Relaxed surfaces of Sc2InO (P63/mmc)

Miller indices refer to the conventional cell with roughly a = 3.3 Å, c = 14.4 Å. A slab's termination, or an adsorbate's site, needn't be the most stable one. Unless it was free, the lattice is the bulk crystal's, which may come from another functional.

A (10-10) slab (8 In, 8 O and 16 Sc atoms), relaxed in r2SCAN:
32
Lattice="3.275 0 0 0 14.4377 0 0 0 27.1902" pbc="T T F"
In 1.637 10.828 7.54
Sc 0 8.44 8.527
Sc 0 13.216 8.527
O 1.637 7.259 9.314
O 1.637 14.397 9.314
Sc 0 1.134 10.334
Sc 0 6.085 10.334
In 0 10.828 10.338
In 1.637 3.609 11.067
Sc 1.637 8.434 11.277
Sc 1.637 13.222 11.277
O 0 7.231 12.198
O 0 14.425 12.198
Sc 1.637 1.182 13.099
Sc 1.637 6.037 13.099
In 1.637 10.828 13.259
In 0 3.609 13.931
Sc 0 8.401 14.091
Sc 0 13.256 14.091
O 1.637 0.013 14.992
O 1.637 7.206 14.992
Sc 0 1.215 15.913
Sc 0 6.003 15.913
In 0 10.828 16.124
In 1.637 3.609 16.852
Sc 1.637 8.353 16.856
Sc 1.637 13.304 16.856
O 0 0.041 17.876
O 0 7.178 17.876
Sc 1.637 1.222 18.664
Sc 1.637 5.997 18.664
In 0 3.609 19.65

A (10-11) slab (16 In, 16 O and 32 Sc atoms), relaxed in r2SCAN:
64
Lattice="6.5499 0 0 1.6375 14.7137 0 0 0 26.032" pbc="T T F"
In 3.302 10.884 7.738
In 6.522 10.884 7.737
O 6.549 0.153 7.917
Sc 1.637 8.391 8.265
Sc 4.913 8.394 8.272
Sc 1.632 1.013 8.65
Sc 4.917 1.013 8.649
O 3.274 7.092 8.833
O 6.55 7.085 8.824
Sc 1.637 13.135 8.957
Sc 4.912 13.122 9.109
Sc 1.639 5.755 9.612
Sc 4.911 5.755 9.611
In 3.275 3.249 9.878
In 6.549 3.219 9.935
O 3.221 14.14 10.18
O 6.603 14.139 10.18
In 4.913 10.425 10.519
In 1.637 10.455 10.49
Sc 3.271 7.904 10.963
Sc 6.554 7.901 10.961
Sc 3.275 0.407 11.352
Sc 6.55 0.41 11.434
O 4.912 6.541 11.646
O 1.637 6.543 11.65
Sc 3.29 12.621 11.873
Sc 6.535 12.621 11.873
Sc 3.274 5.2 12.31
Sc 6.551 5.196 12.316
In 1.648 2.641 12.683
In 4.902 2.642 12.685
O 1.638 13.624 13.002
O 4.912 13.616 13.03
In 3.264 9.886 13.349
In 6.561 9.885 13.347
Sc 1.638 7.327 13.722
Sc 4.912 7.33 13.716
Sc 3.26 14.62 14.159
Sc 6.565 14.619 14.159
O 3.275 5.984 14.382
O 6.55 5.986 14.386
Sc 4.913 12.117 14.598
Sc 1.637 12.12 14.68
Sc 1.642 4.622 15.069
Sc 4.909 4.626 15.071
In 3.276 2.072 15.542
In 6.549 2.102 15.513
O 3.329 13.101 15.852
O 6.497 13.101 15.852
In 4.913 9.308 16.097
In 1.637 9.277 16.154
Sc 3.274 6.772 16.42
Sc 6.551 6.772 16.421
Sc 1.638 14.119 16.923
Sc 4.913 14.105 17.075
O 1.638 5.435 17.199
O 4.912 5.442 17.208
Sc 3.281 11.514 17.382
Sc 6.545 11.514 17.383
Sc 3.276 4.136 17.767
Sc 6.55 4.133 17.76
O 4.913 12.374 18.115
In 1.61 1.643 18.294
In 4.941 1.643 18.295

A (10-12) slab (8 In, 8 O and 16 Sc atoms), relaxed in r2SCAN:
32
Lattice="3.275 0 0 0 15.5121 0 0 0 25.4722" pbc="T T F"
Sc 1.637 0.398 7.627
Sc 1.637 8.09 8.435
In 0 10.661 8.383
O 0 6.709 8.726
In 0 2.672 9.059
O 1.637 14.597 9.116
Sc 1.637 5.247 9.273
Sc 1.637 12.677 10.034
Sc 0 15.315 10.215
Sc 0 7.114 10.97
In 1.637 9.723 10.982
O 0 13.463 11.345
O 1.637 5.667 11.439
In 1.637 1.697 11.862
Sc 0 4.237 11.852
Sc 0 11.663 12.663
Sc 1.637 14.176 12.809
Sc 1.637 6.089 13.62
In 0 8.63 13.61
O 0 4.659 14.033
O 1.637 12.375 14.127
In 0 0.603 14.49
Sc 1.637 3.213 14.502
Sc 1.637 10.524 15.257
Sc 0 13.161 15.438
Sc 0 5.079 16.199
In 1.637 7.654 16.413
O 0 11.242 16.356
O 1.637 3.618 16.746
Sc 0 2.236 17.037
In 1.637 15.178 17.089
Sc 0 9.928 17.845

A (20-21) slab (16 In, 16 O and 32 Sc atoms), relaxed in r2SCAN with the first 28 atoms held:
64
Lattice="3.275 0 0 1.6375 29.0144 0 0 0 28.0705" pbc="T T F"
Sc 1.637 27.096 11.684
In 1.637 10.13 11.917
O 3.275 20.998 12.035
In 3.275 2.853 12.153
Sc 1.637 14.901 12.386
Sc 3.275 7.625 12.621
O 3.275 28.183 12.741
Sc 1.637 19.726 12.86
Sc 3.275 12.45 13.095
In 1.637 24.498 13.329
O 1.637 6.353 13.446
In 3.275 17.221 13.564
Sc 3.275 0.255 13.797
Sc 3.275 21.993 14.033
O 1.637 13.537 14.152
Sc 3.275 5.081 14.271
Sc 3.275 26.818 14.507
In 3.275 9.852 14.74
O 1.637 20.721 14.858
In 1.637 2.576 14.975
Sc 3.275 14.624 15.209
Sc 1.637 7.347 15.444
O 1.637 27.905 15.563
Sc 3.275 19.449 15.683
Sc 1.637 12.172 15.918
In 3.275 24.221 16.151
O 3.275 6.075 16.269
In 1.637 16.944 16.387
Sc 3.275 12.973 7.691
In 1.637 25.058 7.757
O 1.637 14.083 8.466
Sc 3.275 22.559 8.502
In 3.275 10.27 8.989
Sc 3.275 27.366 8.969
O 1.637 21.299 9.169
Sc 3.275 15.134 9.614
Sc 1.637 7.873 9.911
O 1.637 28.475 9.867
Sc 3.275 20.033 10.079
Sc 1.637 12.68 10.281
In 3.275 24.782 10.511
O 3.275 6.618 10.575
In 1.637 17.508 10.642
Sc 1.637 0.512 11.02
Sc 1.637 22.281 11.232
O 3.275 13.821 11.359
Sc 1.637 5.367 11.5
Sc 3.275 29.001 16.602
Sc 1.637 21.702 16.808
O 3.275 13.347 16.984
Sc 1.637 4.792 17.078
Sc 1.637 26.565 17.28
In 1.637 9.594 17.594
O 3.275 20.447 17.736
In 3.275 2.293 17.791
Sc 1.637 14.361 17.952
Sc 3.275 7.037 18.224
Sc 1.637 19.183 18.397
O 3.275 27.621 18.427
O 1.637 5.779 19.145
In 3.275 16.689 19.144
Sc 1.637 28.727 19.327
Sc 3.275 4.519 19.805
In 1.637 2.018 20.545
